Relaxed crystal structures

Ga3SiCN3 (Pm), relaxed in HSE06:
{"group": "Pm", "cell": {"a": 5.135, "b": 3.147, "c": 5.456, "beta": 90.35}, "sites": [["Ga", "1a", 0, 0, 0], ["Ga", "1a", 0.4946, 0, 0.6669], ["Ga", "1b", 0.4998, 0.5, 0.1745], ["Si", "1b", 0.9969, 0.5, 0.5001], ["C", "1a", 0.8829, 0, 0.6495], ["N", "1a", 0.3808, 0, 0.006], ["N", "1b", 0.3445, 0.5, 0.5002], ["N", "1b", 0.8841, 0.5, 0.1905]]}

Al3SiCN3 (Pm), relaxed in HSE06:
{"group": "Pm", "cell": {"a": 4.986, "b": 3.097, "c": 5.372, "beta": 90.42}, "sites": [["Al", "1a", 0, 0, 0], ["Al", "1a", 0.4854, 0, 0.6644], ["Al", "1b", 0.4989, 0.5, 0.1681], ["Si", "1b", 0.9959, 0.5, 0.4964], ["C", "1a", 0.8826, 0, 0.6489], ["N", "1a", 0.3818, 0, 0.0031], ["N", "1b", 0.3558, 0.5, 0.4938], ["N", "1b", 0.8841, 0.5, 0.1784]]}

Al3GeCN3 (Pm), relaxed in HSE06:
{"group": "Pm", "cell": {"a": 5.069, "b": 3.145, "c": 5.442, "beta": 90.06}, "sites": [["Al", "1a", 0, 0, 0], ["Al", "1a", 0.4863, 0, 0.6652], ["Al", "1b", 0.4979, 0.5, 0.1626], ["Ge", "1b", 0.9935, 0.5, 0.4982], ["C", "1a", 0.8759, 0, 0.6592], ["N", "1a", 0.3773, 0, 0.0023], ["N", "1b", 0.3719, 0.5, 0.4925], ["N", "1b", 0.8782, 0.5, 0.164]]}

In3SiCN3 (Pm), relaxed in HSE06:
{"group": "Pm", "cell": {"a": 5.536, "b": 3.362, "c": 5.939, "beta": 90.61}, "sites": [["In", "1a", 0, 0, 0], ["In", "1a", 0.496, 0, 0.6661], ["In", "1b", 0.5036, 0.5, 0.1885], ["Si", "1b", 1.0004, 0.5, 0.4983], ["C", "1a", 0.8949, 0, 0.6337], ["N", "1a", 0.3876, 0, 0.0068], ["N", "1b", 0.3202, 0.5, 0.5047], ["N", "1b", 0.8948, 0.5, 0.2139]]}

Ga3GeCN3 (Pm), relaxed in HSE06:
{"group": "Pm", "cell": {"a": 5.208, "b": 3.195, "c": 5.534, "beta": 90.14}, "sites": [["Ga", "1a", 0, 0, 0], ["Ga", "1a", 0.4948, 0, 0.6681], ["Ga", "1b", 0.499, 0.5, 0.1688], ["Ge", "1b", 0.9952, 0.5, 0.5021], ["C", "1a", 0.877, 0, 0.6597], ["N", "1a", 0.3774, 0, 0.005], ["N", "1b", 0.3611, 0.5, 0.4983], ["N", "1b", 0.8793, 0.5, 0.1764]]}
